Relaxed structures: C2/m AlWO4(20-1) on Pm-3m BaSnO3(110)

2 cells of AlWO4(20-1) on 3 of BaSnO3(110), with [010] along [1-10]; the film is strained by +2.1% and −1.8% in the plane and −0.5% along its normal. The learned potential PET-MAD placed the film on the substrate, for up to three pairs of terminations. DFT then relaxed up to 6 Å on each side of the interface, with the rest of the substrate held and the rest of the film rigid, and the same atoms of each slab alone.

The interface (28 Al, 21 Ba, 175 O, 21 Sn and 28 W atoms), relaxed in r2SCAN+rVV10:
273
Lattice="0 5.8312 0 -12.3698 0 0 0 0 57.6" pbc="T T F"
O -10.307 4.471 7.034
O -6.184 4.471 7.034
O -2.061 4.471 7.034
Ba -8.245 5.684 8.042
Ba -4.122 5.684 8.042
Ba 0.001 5.684 8.042
O -8.245 2.621 8.186
O -4.122 2.621 8.186
O 0.001 2.621 8.186
Sn -10.307 2.974 8.283
Sn -6.183 2.974 8.283
Sn -2.06 2.974 8.283
O -10.308 1.304 9.481
O -6.185 1.304 9.481
O -2.061 1.304 9.481
O -10.312 4.23 9.854
O -6.188 4.23 9.854
O -2.065 4.23 9.854
O -8.247 0.017 11.113
O -4.124 0.017 11.113
O -0.001 0.017 11.113
Sn -10.309 5.826 11.117
Sn -6.185 5.826 11.117
Sn -2.062 5.826 11.117
Ba -8.249 2.889 11.164
Ba -4.126 2.889 11.164
Ba -0.003 2.889 11.164
O -10.308 1.458 12.586
O -6.185 1.458 12.586
O -2.062 1.458 12.586
O -10.308 4.373 12.586
O -6.185 4.373 12.586
O -2.062 4.373 12.586
Ba -8.246 0 14.044
Ba -4.123 0 14.044
Ba 0 0 14.044
Sn -10.308 2.916 14.044
O -8.246 2.916 14.044
Sn -6.185 2.916 14.044
O -4.123 2.916 14.044
Sn -2.062 2.916 14.044
O 0 2.916 14.044
O -10.308 1.458 15.502
O -6.185 1.458 15.502
O -2.062 1.458 15.502
O -10.308 4.373 15.502
O -6.185 4.373 15.502
O -2.062 4.373 15.502
Sn -10.308 0 16.959
O -8.246 0 16.959
Sn -6.185 0 16.959
O -4.123 0 16.959
Sn -2.062 0 16.959
O 0 0 16.959
Ba -8.246 2.916 16.959
Ba -4.123 2.916 16.959
Ba 0 2.916 16.959
O -10.308 1.458 18.417
O -6.185 1.458 18.417
O -2.062 1.458 18.417
O -10.308 4.373 18.417
O -6.185 4.373 18.417
O -2.062 4.373 18.417
Ba -8.246 0 19.875
Ba -4.123 0 19.875
Ba 0 0 19.875
Sn -10.308 2.916 19.875
O -8.246 2.916 19.875
Sn -6.185 2.916 19.875
O -4.123 2.916 19.875
Sn -2.062 2.916 19.875
O 0 2.916 19.875
O -10.308 1.458 21.333
O -6.185 1.458 21.333
O -2.062 1.458 21.333
O -10.308 4.373 21.333
O -6.185 4.373 21.333
O -2.062 4.373 21.333
Ba -4.126 2.897 22.711
O -12.345 0.022 22.774
Sn -10.319 0.007 22.815
Sn -6.204 0.015 22.799
O -4.147 0.025 22.814
Ba -12.352 2.881 22.753
Ba -8.256 2.914 22.81
O -8.262 5.815 22.777
Sn -2.045 5.795 22.793
O -2.024 4.078 23.862
O -10.307 4.405 24.285
O -6.221 4.429 24.3
O -1.999 1.235 24.395
O -10.227 1.39 24.442
O -6.355 1.423 24.359
O -4.132 2.573 25.41
Sn -2.084 2.929 25.535
O -0.012 2.72 25.604
O -8.239 2.906 25.639
Ba -4.179 0.006 25.683
Sn -10.349 3.002 25.705
Sn -6.137 2.989 25.695
Ba -8.275 5.818 25.815
Ba -0.124 5.75 25.987
O -2.314 4.628 26.393
O -5.414 4.089 27.203
O -10.629 4.167 27.298
O -1.693 1.28 27.819
O -7.892 4.155 27.973
O -7.761 1.184 28.163
O -1.269 4.059 28.3
Al -4.79 4.077 28.914
O -3.545 5.595 29.029
O -3.557 2.638 29.12
Al -10.902 4.09 29.127
O -12.065 5.691 29.232
W -1.606 2.516 29.327
O -5.917 2.608 29.337
O -5.889 5.574 29.346
O -12.045 2.538 29.357
O -9.695 2.596 29.351
W -7.812 2.805 29.397
W -7.801 5.452 29.434
O -9.706 5.595 29.388
W -1.627 5.66 29.356
Al -4.724 1.19 29.495
Al -10.852 1.184 29.715
O -7.82 1.208 30.713
O -1.722 4.14 30.68
O -1.692 1.184 30.814
O -7.805 4.105 30.895
O -4.664 1.185 31.238
O -10.94 4.111 31.188
O -10.894 1.182 31.471
O -4.706 4.106 31.46
Al -7.858 1.194 32.574
Al -1.698 4.113 32.559
W -4.732 2.537 32.7
O -6.614 2.619 32.695
O -2.844 2.62 32.694
O -9.047 2.673 32.684
O -0.433 2.669 32.652
W -10.922 2.795 32.698
W -10.92 5.41 32.701
O -9.045 5.543 32.687
O -6.619 5.598 32.691
O -2.845 5.601 32.704
O -0.429 5.552 32.665
W -4.733 5.669 32.699
Al -1.619 1.193 32.78
Al -7.786 4.106 32.794
O -10.946 1.193 33.974
O -4.761 4.109 33.974
O -4.702 1.185 34.176
O -10.886 4.1 34.176
O -7.861 1.192 34.477
O -1.676 4.107 34.477
O -1.63 1.186 34.677
O -7.815 4.102 34.677
Al -10.974 1.194 35.843
Al -4.789 4.109 35.843
O -12.143 2.681 35.947
O -5.958 5.597 35.947
W -7.835 2.509 35.958
O -9.707 2.616 35.965
O -5.953 2.614 35.951
O -3.532 2.688 35.96
W -1.648 2.778 35.953
W -1.65 5.424 35.958
O -12.137 5.529 35.951
O -3.522 5.531 35.965
O -9.717 5.603 35.96
W -7.833 5.693 35.953
Al -4.694 1.19 36.069
Al -10.879 4.105 36.069
O -1.673 1.193 37.234
O -7.857 4.109 37.234
O -7.797 1.185 37.435
O -1.612 4.1 37.435
O -10.957 1.192 37.736
O -4.772 4.107 37.736
O -4.726 1.186 37.937
O -10.911 4.102 37.937
Al -1.7 1.194 39.102
Al -7.885 4.109 39.102
W -10.931 2.509 39.217
O -9.049 2.614 39.21
O -0.433 2.616 39.224
O -6.628 2.688 39.219
O -2.869 2.681 39.207
W -4.744 2.778 39.213
W -4.746 5.424 39.217
O -6.618 5.531 39.224
O -2.864 5.529 39.21
O -9.054 5.597 39.207
O -0.443 5.603 39.219
W -10.929 5.693 39.213
Al -7.79 1.19 39.328
Al -1.605 4.105 39.328
O -4.768 1.193 40.493
O -10.953 4.109 40.493
O -10.893 1.185 40.695
O -4.708 4.1 40.695
O -1.683 1.192 40.996
O -7.868 4.107 40.996
O -7.822 1.186 41.196
O -1.637 4.102 41.196
Al -4.796 1.194 42.362
Al -10.981 4.109 42.362
W -1.657 2.509 42.477
O -12.145 2.614 42.47
O -3.529 2.616 42.484
O -9.724 2.688 42.479
O -5.965 2.681 42.466
W -7.84 2.778 42.472
W -7.842 5.424 42.477
O -9.714 5.531 42.484
O -5.96 5.529 42.47
O -12.15 5.597 42.466
O -3.539 5.603 42.479
W -1.655 5.693 42.472
Al -10.886 1.19 42.588
Al -4.701 4.105 42.588
O -7.864 1.193 43.753
O -1.679 4.109 43.753
O -1.619 1.185 43.955
O -7.804 4.1 43.955
O -4.779 1.192 44.255
O -10.963 4.107 44.255
O -10.918 1.186 44.456
O -4.733 4.102 44.456
Al -7.892 1.19 45.659
W -4.752 2.508 45.712
W -10.938 2.786 45.708
Al -1.707 4.106 45.659
W -10.937 5.423 45.712
W -4.753 5.702 45.708
O -6.636 2.603 45.794
O -2.868 2.619 45.783
O -9.054 2.676 45.783
O -0.451 2.69 45.789
O -9.053 5.534 45.783
O -0.451 5.519 45.794
O -6.636 5.605 45.789
O -2.869 5.592 45.783
Al -1.612 1.189 45.884
Al -7.797 4.105 45.884
O -10.961 1.191 47.006
O -4.777 4.106 47.006
O -4.723 1.188 47.191
O -10.908 4.103 47.191
O -7.878 1.188 47.681
O -1.692 4.104 47.681
O -1.644 1.191 47.794
O -7.829 4.107 47.794
Al -10.993 1.19 48.778
Al -4.808 4.106 48.778
Al -4.734 1.189 48.953
Al -10.918 4.104 48.953
W -7.862 2.538 49.15
W -1.679 2.741 49.141
W -1.677 5.454 49.15
W -7.864 5.657 49.141
O -9.795 2.608 49.164
O -5.924 2.628 49.151
O -12.107 2.665 49.156
O -3.613 2.685 49.169
O -12.109 5.544 49.151
O -3.61 5.523 49.164
O -9.798 5.601 49.169
O -5.922 5.58 49.156
O -1.707 1.186 50.249
O -7.892 4.102 50.249
O -7.798 1.186 50.515
O -1.613 4.102 50.515

The strained slab of C2/m AlWO4(20-1) alone (28 Al, 112 O and 28 W atoms), relaxed in r2SCAN+rVV10:
168
Lattice="0 5.8312 0 -12.3698 0 0 0 0 35.84" pbc="T T F"
O -1.927 1.175 6.637
O -8.111 4.091 6.637
O -7.689 1.175 6.876
O -1.505 4.09 6.876
W -1.572 2.509 8.003
O -12.026 2.587 7.964
O -5.841 2.678 7.963
W -7.756 2.757 8.003
W -7.756 5.424 8.003
O -5.84 5.503 7.964
O -12.026 5.593 7.963
W -1.572 5.672 8.003
O -9.714 2.637 8.06
O -3.529 2.628 8.059
O -9.714 5.544 8.059
O -3.53 5.552 8.059
Al -4.697 1.175 8.172
Al -10.882 4.09 8.172
Al -10.813 1.175 8.365
Al -4.628 4.09 8.365
O -7.839 1.175 9.368
O -1.654 4.09 9.368
O -1.632 1.175 9.5
O -7.817 4.091 9.5
O -4.798 1.175 9.954
O -10.982 4.091 9.953
O -10.933 1.174 10.156
O -4.748 4.089 10.156
Al -7.891 1.175 11.229
Al -1.706 4.09 11.229
W -4.765 2.495 11.428
O -6.642 2.615 11.385
O -2.887 2.605 11.366
O -9.071 2.66 11.363
O -0.458 2.65 11.384
W -10.949 2.768 11.426
W -10.95 5.411 11.428
O -9.072 5.521 11.366
O -0.457 5.531 11.385
O -6.643 5.566 11.384
O -2.886 5.575 11.363
W -4.764 5.683 11.426
Al -1.638 1.175 11.454
Al -7.823 4.09 11.454
O -10.972 1.178 12.679
O -4.787 4.094 12.679
O -4.727 1.17 12.88
O -10.912 4.085 12.88
O -7.886 1.177 13.181
O -1.701 4.092 13.181
O -1.655 1.171 13.382
O -7.84 4.087 13.382
Al -10.999 1.179 14.547
Al -4.814 4.094 14.547
W -7.861 2.494 14.662
O -9.733 2.601 14.669
O -5.978 2.599 14.655
O -12.168 2.666 14.652
O -3.558 2.673 14.664
W -1.674 2.763 14.658
W -1.676 5.409 14.662
O -12.163 5.514 14.655
O -3.548 5.516 14.669
O -9.743 5.588 14.664
O -5.984 5.582 14.652
W -7.859 5.678 14.658
Al -4.72 1.175 14.773
Al -10.905 4.09 14.773
O -1.698 1.178 15.938
O -7.883 4.094 15.938
O -7.823 1.17 16.14
O -1.638 4.085 16.14
O -10.982 1.177 16.441
O -4.797 4.092 16.441
O -4.751 1.171 16.641
O -10.936 4.087 16.641
Al -1.725 1.179 17.807
Al -7.91 4.094 17.807
W -10.957 2.494 17.922
O -9.074 2.599 17.915
O -0.459 2.601 17.929
O -6.654 2.673 17.924
O -2.895 2.666 17.911
W -4.77 2.763 17.917
W -4.772 5.409 17.922
O -6.644 5.516 17.929
O -2.889 5.514 17.915
O -9.079 5.582 17.911
O -0.469 5.588 17.924
W -10.954 5.678 17.917
Al -7.816 1.175 18.033
Al -1.631 4.09 18.033
O -4.794 1.178 19.198
O -10.979 4.094 19.198
O -10.919 1.17 19.399
O -4.734 4.085 19.399
O -1.708 1.177 19.7
O -7.893 4.092 19.7
O -7.847 1.171 19.901
O -1.662 4.087 19.901
Al -4.821 1.179 21.066
Al -11.006 4.094 21.066
W -1.683 2.494 21.181
O -12.17 2.599 21.174
O -3.555 2.601 21.188
O -9.75 2.673 21.183
O -5.99 2.666 21.171
W -7.866 2.763 21.177
W -7.868 5.409 21.181
O -9.74 5.516 21.188
O -5.985 5.514 21.174
O -12.175 5.582 21.171
O -3.565 5.588 21.183
W -1.681 5.678 21.177
Al -10.912 1.175 21.292
Al -4.727 4.09 21.292
O -7.89 1.178 22.458
O -1.705 4.094 22.458
O -1.645 1.17 22.659
O -7.83 4.085 22.659
O -4.804 1.177 22.96
O -10.989 4.092 22.96
O -10.943 1.171 23.16
O -4.758 4.087 23.16
Al -7.917 1.175 24.364
W -4.777 2.493 24.416
W -10.963 2.771 24.413
Al -1.732 4.091 24.364
W -10.962 5.408 24.416
W -4.778 5.687 24.413
O -6.661 2.588 24.498
O -2.893 2.603 24.488
O -9.079 2.661 24.488
O -0.476 2.675 24.493
O -9.078 5.519 24.488
O -0.476 5.504 24.498
O -6.661 5.59 24.493
O -2.894 5.577 24.488
Al -1.637 1.174 24.589
Al -7.822 4.09 24.589
O -10.987 1.176 25.71
O -4.802 4.091 25.71
O -4.748 1.173 25.895
O -10.933 4.088 25.895
O -7.903 1.173 26.386
O -1.718 4.089 26.386
O -1.67 1.176 26.498
O -7.854 4.092 26.498
Al -11.019 1.175 27.482
Al -4.834 4.091 27.482
Al -4.759 1.174 27.657
Al -10.944 4.089 27.657
W -1.704 2.726 27.845
W -7.889 5.642 27.845
W -7.887 2.523 27.854
O -12.132 2.65 27.86
O -9.82 2.593 27.869
O -5.949 2.613 27.855
O -3.639 2.67 27.874
W -1.702 5.439 27.854
O -12.134 5.529 27.855
O -3.635 5.508 27.869
O -9.824 5.586 27.874
O -5.947 5.565 27.86
O -1.732 1.171 28.954
O -7.917 4.087 28.954
O -7.824 1.171 29.22
O -1.639 4.087 29.22
